Relaxed structures: Im-3m W(110) on Pbcn Mo2C(111)

7 cells of W(110) on 1 of Mo2C(111), with [3-31] along [10-1]; the film is strained by +2.5% and −3.0% in the plane and +0.4% along its normal. The learned potential PET-MAD placed the film on the substrate, for up to three pairs of terminations. DFT then relaxed up to 6 Å on each side of the interface, with the rest of the substrate held and the rest of the film rigid, and the same atoms of each slab alone.

The interface (C16Mo32W42), relaxed in r2SCAN+rVV10:
90
Lattice="7.0287 0 0 -3.1709 6.985 0 0 0 38.4" pbc="T T F"
C 0.022 0.194 7.286
Mo -0.17 2.314 7.276
C -1.489 3.854 7.418
Mo 2.11 0.304 7.451
Mo 5.05 0.101 7.886
C 3.545 1.608 8.03
C 1.997 5.015 8.096
Mo 4.08 5.192 8.052
Mo -0.072 5.028 8.427
Mo 2.075 2.986 8.619
Mo 4.972 2.689 9.129
Mo 0.218 0.824 9.45
Mo 3.099 0.556 9.966
Mo 2.129 5.606 10.242
C 1.654 2.014 10.421
C 0.052 5.465 10.44
Mo -2.04 5.305 10.627
Mo 0.214 3.433 11.008
C 5.165 3.28 11.179
C 3.583 6.79 11.209
Mo 3.092 3.183 11.423
Mo 5.301 1.25 11.699
Mo 1.189 0.937 12.187
Mo 0.185 6.069 12.448
Mo 3.115 5.778 12.996
Mo -1.713 3.811 13.225
C 4.803 0.195 13.483
C 3.226 3.697 13.452
Mo 1.144 3.554 13.644
Mo 3.386 1.678 14.018
C 1.297 1.527 14.219
C -0.264 5.052 14.199
Mo 6.236 1.425 14.425
Mo -1.753 6.45 14.671
Mo 1.169 6.143 15.278
Mo 3.352 4.276 15.481
Mo -0.749 4.011 15.926
Mo 1.509 2.017 16.252
C -0.622 1.842 16.41
C -2.28 5.527 16.429
Mo 4.33 1.735 16.752
C 2.909 3.144 17.348
Mo -0.775 6.643 17.389
C 1.298 6.767 17.462
Mo 3.385 6.956 17.5
Mo 1.546 4.691 17.702
Mo 4.472 4.325 18.069
Mo -0.334 2.745 18.202
W 2.402 2.296 19.293
W 4.252 0.204 19.652
W -1.548 6.212 19.988
W -0.229 1.165 20.139
W 0.355 4.254 20.146
W 2.918 5.226 20.123
W 4.802 3.1 20.248
W 2.015 0.731 22.192
W 0.712 5.728 22.248
W 4.549 1.661 22.308
W 0.094 2.698 22.312
W 2.618 3.674 22.27
W -1.847 4.715 22.309
W 3.291 6.69 22.292
W 4.227 0.201 24.518
W -0.233 1.204 24.526
W 2.317 2.201 24.512
W 4.876 3.2 24.522
W 0.403 4.208 24.517
W 2.964 5.194 24.516
W -1.5 6.21 24.509
W 1.994 0.707 26.757
W 4.553 1.704 26.757
W 0.084 2.702 26.757
W 2.643 3.7 26.757
W -1.826 4.698 26.757
W 0.733 5.696 26.757
W 3.293 6.694 26.757
W 4.227 0.207 28.99
W -0.242 1.205 28.99
W 2.317 2.203 28.99
W 4.877 3.201 28.99
W 0.407 4.199 28.99
W 2.967 5.197 28.99
W -1.503 6.195 28.99
W 1.991 0.706 31.152
W 4.55 1.704 31.152
W 0.081 2.702 31.152
W 2.64 3.7 31.152
W -1.83 4.698 31.152
W 0.73 5.696 31.152
W 3.289 6.694 31.152

The strained slab of Im-3m W(110) alone (W42), relaxed in r2SCAN+rVV10:
42
Lattice="7.0287 0 0 -3.1709 6.985 0 0 0 25.6" pbc="T T F"
W 4.255 0.173 7.279
W -0.214 1.171 7.279
W 2.345 2.169 7.279
W 4.905 3.167 7.279
W 0.435 4.165 7.279
W 2.994 5.163 7.279
W -1.475 6.161 7.279
W 2.021 0.672 9.438
W 4.58 1.67 9.438
W 0.111 2.668 9.438
W 2.67 3.666 9.438
W -1.8 4.664 9.438
W 0.76 5.662 9.438
W 3.319 6.66 9.438
W 4.256 0.174 11.69
W -0.213 1.172 11.69
W 2.346 2.17 11.69
W 4.905 3.167 11.69
W 0.436 4.165 11.69
W 2.995 5.163 11.69
W -1.474 6.161 11.69
W 2.022 0.673 13.926
W 4.581 1.671 13.926
W 0.112 2.668 13.926
W 2.671 3.666 13.926
W -1.798 4.664 13.926
W 0.761 5.662 13.926
W 3.32 6.66 13.926
W 4.255 0.174 16.159
W -0.214 1.172 16.159
W 2.345 2.17 16.159
W 4.904 3.167 16.159
W 0.435 4.165 16.159
W 2.994 5.163 16.159
W -1.475 6.161 16.159
W 2.018 0.673 18.321
W 4.578 1.671 18.321
W 0.108 2.668 18.321
W 2.667 3.666 18.321
W -1.802 4.664 18.321
W 0.757 5.662 18.321
W 3.317 6.66 18.321

The interface (C16Mo32W42), relaxed in r2SCAN+rVV10:
90
Lattice="7.0287 0 0 -3.1709 6.985 0 0 0 38.4" pbc="T T F"
Mo 1.798 4.07 7.228
Mo 3.946 2.787 7.514
Mo -0.032 2.372 7.982
C 0.052 0.264 8.111
C -1.506 3.855 8.126
Mo 2.095 0.374 8.274
Mo 5.077 0.156 8.649
Mo 4.085 5.262 8.801
C 1.955 5.098 8.969
C 3.582 1.587 9.069
Mo -0.158 5.016 9.233
Mo 2.105 3.032 9.575
Mo 5.071 2.724 10.054
Mo 0.206 0.863 10.307
Mo 3.1 0.551 10.844
Mo 2.132 5.628 11.047
C 1.637 1.989 11.341
C 0.054 5.464 11.285
Mo -2.032 5.326 11.477
Mo 0.208 3.455 11.877
C 5.16 3.302 12.071
C 3.581 6.793 12.061
Mo 3.09 3.176 12.31
Mo 5.285 1.235 12.542
Mo 1.189 0.937 13.057
Mo 0.209 6.063 13.312
Mo 3.108 5.76 13.827
Mo -1.714 3.827 14.1
C 4.83 0.248 14.293
C 3.216 3.71 14.335
Mo 1.143 3.565 14.54
Mo 3.351 1.685 14.85
C 1.304 1.546 15.144
C -0.289 5.045 15.084
Mo 6.257 1.45 15.307
Mo -1.806 6.424 15.526
Mo 1.15 6.263 16.072
Mo 3.408 4.224 16.387
Mo -0.723 3.975 16.855
Mo 1.494 2.049 17.253
Mo 4.407 1.806 17.412
C -2.234 5.339 17.386
C -0.566 1.978 17.515
Mo 3.408 6.906 17.77
Mo -0.732 6.623 18.001
Mo 1.499 4.71 18.11
C 3.001 3.068 18.403
C 1.331 6.896 18.398
W 4.388 4.418 19.289
W -0.692 2.364 19.718
W 3.638 1.361 19.984
W 1.083 0.37 20.157
W 1.759 3.319 20.213
W -0.167 5.307 20.241
W 2.425 6.301 20.208
W 4.021 2.862 22.226
W 5.888 0.883 22.281
W 1.44 1.835 22.333
W -0.498 3.823 22.305
W -2.407 5.803 22.302
W 0.175 6.852 22.331
W 2.091 4.834 22.386
W 3.671 1.361 24.541
W -0.802 2.344 24.546
W 4.315 4.342 24.547
W 1.107 0.346 24.551
W 1.755 3.342 24.562
W -0.157 5.341 24.555
W 2.406 6.349 24.559
W 5.9 0.849 26.79
W 1.431 1.847 26.79
W 3.99 2.845 26.79
W -0.479 3.843 26.79
W 2.08 4.841 26.79
W -2.389 5.838 26.79
W 0.17 6.836 26.79
W 1.105 0.35 29.023
W 3.664 1.348 29.023
W -0.805 2.346 29.023
W 1.754 3.344 29.023
W 4.314 4.342 29.023
W -0.156 5.34 29.023
W 2.404 6.337 29.023
W 5.897 0.849 31.185
W 1.428 1.847 31.185
W 3.987 2.845 31.185
W -0.483 3.843 31.185
W 2.077 4.84 31.185
W -2.393 5.838 31.185
W 0.167 6.836 31.185

The interface (C16Mo32W42), relaxed in r2SCAN+rVV10:
90
Lattice="7.0287 0 0 -3.1709 6.985 0 0 0 38.4" pbc="T T F"
Mo 4.126 2.591 7.111
Mo -0.145 2.232 7.63
C 0.075 0.135 7.717
C -1.476 3.864 7.732
Mo 2.105 0.344 7.853
Mo 5.081 0.103 8.244
Mo 4.033 5.161 8.435
C 1.956 5.043 8.504
C 3.573 1.562 8.685
Mo -0.087 4.963 8.833
Mo 2.062 3.029 9.044
Mo 5.081 2.704 9.648
Mo 0.227 0.842 9.883
Mo 3.088 0.539 10.43
Mo 2.13 5.603 10.666
C 1.654 2.018 10.87
C 0.053 5.456 10.866
Mo -2.033 5.32 11.064
Mo 0.213 3.439 11.442
C 3.578 6.792 11.644
C 5.162 3.301 11.662
Mo 3.083 3.185 11.872
Mo 5.297 1.244 12.139
Mo 1.189 0.937 12.633
Mo 0.185 6.069 12.894
Mo 3.122 5.783 13.418
Mo -1.696 3.833 13.681
C 4.822 0.222 13.9
C 3.229 3.702 13.88
Mo 1.149 3.562 14.106
Mo 3.387 1.69 14.452
C 1.307 1.546 14.689
C -0.239 5.02 14.681
Mo 6.242 1.434 14.921
Mo -1.737 6.454 15.047
Mo 1.194 6.193 15.676
Mo 3.37 4.314 15.87
Mo -0.687 4.011 16.456
Mo 1.416 2.033 16.738
C -2.237 5.548 16.774
C -0.608 1.944 17.005
Mo 4.384 1.81 17.203
Mo 3.337 6.918 17.653
C 2.88 3.158 17.757
Mo -0.801 6.699 17.795
C 1.267 6.781 17.799
Mo 1.511 4.656 18.029
Mo 4.507 4.357 18.409
W 2.422 2.238 19.81
W 4.338 0.143 19.949
W -0.079 1.154 20.074
W 0.379 4.108 20.246
W -1.47 6.133 20.26
W 4.963 2.994 20.408
W 2.985 5.19 20.352
W 2.098 0.657 22.377
W 0.184 2.615 22.434
W 2.699 3.606 22.432
W 0.785 5.634 22.417
W 3.365 6.645 22.44
W 4.627 1.594 22.463
W -1.771 4.635 22.49
W 4.307 0.128 24.678
W -0.153 1.136 24.675
W 2.399 2.131 24.678
W 4.956 3.124 24.684
W 0.483 4.127 24.67
W 3.041 5.127 24.679
W -1.424 6.136 24.677
W 2.074 0.634 26.916
W 4.633 1.632 26.916
W 0.164 2.63 26.916
W 2.723 3.628 26.916
W -1.746 4.625 26.916
W 0.813 5.623 26.916
W 3.372 6.621 26.916
W 4.307 0.135 29.149
W -0.162 1.133 29.149
W 2.397 2.131 29.149
W 4.956 3.129 29.149
W 0.487 4.126 29.149
W 3.046 5.124 29.149
W -1.423 6.122 29.149
W 2.07 0.634 31.311
W 4.63 1.632 31.311
W 0.16 2.63 31.311
W 2.72 3.627 31.311
W -1.75 4.625 31.311
W 0.809 5.623 31.311
W 3.369 6.621 31.311
